Relaxed structures: Cmcm ZrSi2(001) on P-43m Cu3NbS4(110)

3 cells of ZrSi2(001) on 2 of Cu3NbS4(110), with [3-10] along [1-11]; the film is strained by +4.0% and −1.4% in the plane and −0.4% along its normal. The learned potential PET-MAD placed the film on the substrate, for up to three pairs of terminations. DFT then relaxed up to 6 Å on each side of the interface, with the rest of the substrate held and the rest of the film rigid, and the same atoms of each slab alone.

The interface (30 Cu, 10 Nb, 40 S, 42 Si and 21 Zr atoms), relaxed in r2SCAN+rVV10:
143
Lattice="5.4478 7.7043 0 -5.4478 7.7043 0 0 0 44.8" pbc="T T F"
S -1.273 4.192 6.815
S -1.273 11.896 6.815
Cu -2.482 5.982 7.255
Cu 2.966 5.982 7.255
Nb -2.711 3.847 8.637
Nb -2.711 11.551 8.637
S 1.358 2.036 8.705
Cu 0.012 3.937 8.74
S 1.358 9.74 8.705
Cu 0.012 11.641 8.74
S -4.048 5.806 8.812
S 1.399 5.806 8.812
S -1.413 3.815 10.557
Cu -2.782 9.633 10.608
Cu 2.665 9.633 10.608
S -1.413 11.519 10.557
Cu -2.681 5.737 10.664
Cu 2.767 5.737 10.664
S -1.389 7.705 10.675
S 4.059 7.705 10.675
Cu 0 0 12.557
S -4.059 5.817 12.557
S 1.389 5.817 12.557
Nb -2.724 7.704 12.557
Cu 0 7.704 12.557
Nb 2.724 7.704 12.557
S -4.059 9.592 12.557
S 1.389 9.592 12.557
S -1.389 7.704 14.445
S 4.059 7.704 14.445
S -1.389 3.852 14.522
Cu -2.724 5.778 14.483
Cu 2.724 5.778 14.483
Cu -2.724 9.63 14.483
Cu 2.724 9.63 14.483
S -1.389 11.556 14.522
S 1.389 1.965 16.409
Nb -2.724 3.852 16.409
Cu 0 3.852 16.409
Nb 2.724 3.852 16.409
S -4.058 5.74 16.409
S 1.389 5.74 16.409
S 1.389 9.669 16.409
Cu 0 11.556 16.409
S -1.389 3.852 18.297
Cu -2.724 5.778 18.335
Cu 2.724 5.778 18.335
Cu -2.724 9.63 18.335
Cu 2.724 9.63 18.335
S -1.389 11.556 18.297
S -1.389 7.704 18.374
S 4.059 7.704 18.374
Cu 0 0 20.262
S -4.059 5.817 20.262
S 1.389 5.817 20.262
Nb -2.724 7.704 20.262
Cu 0 7.704 20.262
Nb 2.724 7.704 20.262
S -4.059 9.592 20.262
S 1.389 9.592 20.262
Cu -2.682 5.736 22.139
Cu 2.864 5.652 22.088
S 4.115 7.663 22.113
S -1.544 11.358 22.123
S -1.423 7.703 22.176
Cu 2.876 9.666 22.229
S -1.394 3.9 22.319
Cu -2.912 9.562 22.282
Cu 0.327 11.139 23.337
S 1.173 13.263 23.716
S 1.543 5.84 23.899
S 1.079 2.072 24.089
Cu 0.012 4.153 24.057
Nb 2.665 3.812 24.24
S 1.774 9.48 24.189
Nb -2.704 3.923 24.364
S -0.742 11.197 25.373
S -1.231 5.39 25.697
Cu 2.465 6.113 25.932
Cu 0.896 13.759 25.89
Si 4.432 7.224 26.581
Si -2.747 7.286 26.735
Zr 0.857 1.69 26.763
Si 0.646 7.28 26.794
Zr 2.503 9.33 26.82
Si -1.168 3.613 26.957
Si 2.545 3.909 26.989
Si 0.886 11.604 26.994
Zr -1.035 9.392 27.065
Si 4.418 8.467 28.598
Zr 0.805 13.861 28.643
Si 0.765 3.892 28.673
Zr -1.059 6.158 28.669
Zr 2.582 6.174 28.671
Si -2.902 8.516 28.731
Si -1.029 11.63 28.71
Si 0.816 8.512 28.765
Si 2.626 11.61 28.768
Zr 0.749 1.704 30.508
Si -1.046 3.909 30.54
Si 2.586 3.939 30.511
Si -2.856 6.982 30.533
Si 0.768 6.977 30.537
Si 4.415 7.026 30.508
Zr -1.047 9.421 30.521
Zr 2.618 9.403 30.526
Si 0.758 11.634 30.553
Si 0.776 3.906 32.349
Zr -1.04 6.103 32.349
Zr 2.592 6.103 32.349
Si -2.856 8.534 32.349
Si 0.776 8.534 32.349
Si 4.408 8.534 32.349
Si -1.04 11.61 32.349
Si 2.592 11.61 32.349
Zr 0.776 13.807 32.349
Si -1.038 3.929 34.135
Si 2.594 3.929 34.135
Si 0.778 11.633 34.135
Zr 0.776 1.721 34.152
Si -2.856 6.937 34.176
Si 0.776 6.937 34.176
Si 4.408 6.937 34.176
Zr -1.04 9.425 34.152
Zr 2.592 9.425 34.152
Si 0.778 3.918 36.018
Si -2.855 8.474 35.965
Si 0.777 8.474 35.965
Si 4.409 8.474 35.965
Si -1.038 11.622 36.018
Si 2.594 11.622 36.018
Zr -1.039 6.138 36.088
Zr 2.593 6.138 36.088
Zr 0.777 13.842 36.088
Zr 0.778 1.703 37.691
Si -1.036 3.817 37.667
Si 2.596 3.817 37.667
Zr -1.038 9.407 37.691
Zr 2.594 9.407 37.691
Si 0.78 11.522 37.667
Si -2.852 7.29 37.988
Si 0.78 7.29 37.988
Si 4.412 7.29 37.988

The strained slab of Cmcm ZrSi2(001) alone (42 Si and 21 Zr atoms), relaxed in r2SCAN+rVV10:
63
Lattice="5.4478 7.7043 0 -5.4478 7.7043 0 0 0 25.6" pbc="T T F"
Si -2.809 7.279 7.179
Si 0.823 7.279 7.179
Si 4.455 7.279 7.179
Zr 0.824 1.667 7.425
Si -0.993 3.824 7.421
Si 2.639 3.824 7.421
Zr -0.993 9.372 7.425
Zr 2.639 9.372 7.425
Si 0.823 11.529 7.421
Zr -0.993 6.141 9.046
Zr 2.639 6.141 9.046
Zr 0.823 13.845 9.046
Si 0.824 3.889 9.095
Si -0.993 11.594 9.095
Si 2.639 11.594 9.095
Si -2.808 8.514 9.175
Si 0.823 8.514 9.175
Si 4.455 8.514 9.175
Zr 0.823 1.691 10.993
Si -0.993 3.917 10.954
Si 2.639 3.917 10.954
Si -2.808 6.976 10.956
Si 0.823 6.976 10.956
Si 4.455 6.976 10.956
Zr -0.993 9.396 10.993
Zr 2.639 9.396 10.993
Si 0.823 11.621 10.954
Si 0.823 3.89 12.801
Zr -0.993 6.087 12.802
Zr 2.639 6.087 12.802
Si -2.809 8.518 12.802
Si 0.823 8.518 12.802
Si 4.455 8.518 12.802
Si -0.993 11.594 12.801
Si 2.639 11.594 12.801
Zr 0.823 13.792 12.802
Zr 0.823 1.705 14.605
Si -0.991 3.913 14.588
Si 2.641 3.913 14.588
Si -2.808 6.921 14.628
Si 0.823 6.921 14.628
Si 4.455 6.921 14.628
Zr -0.993 9.409 14.605
Zr 2.639 9.409 14.605
Si 0.825 11.617 14.588
Si -2.808 8.458 16.417
Si 0.824 8.458 16.417
Si 4.456 8.458 16.417
Si 0.825 3.902 16.471
Zr -0.992 6.122 16.54
Zr 2.64 6.122 16.54
Si -0.991 11.606 16.471
Si 2.641 11.606 16.471
Zr 0.824 13.827 16.54
Zr 0.825 1.687 18.144
Si -0.988 3.802 18.12
Si 2.643 3.802 18.12
Zr -0.991 9.391 18.144
Zr 2.641 9.391 18.144
Si 0.827 11.506 18.12
Si -2.805 7.274 18.441
Si 0.827 7.274 18.441
Si 4.459 7.274 18.441
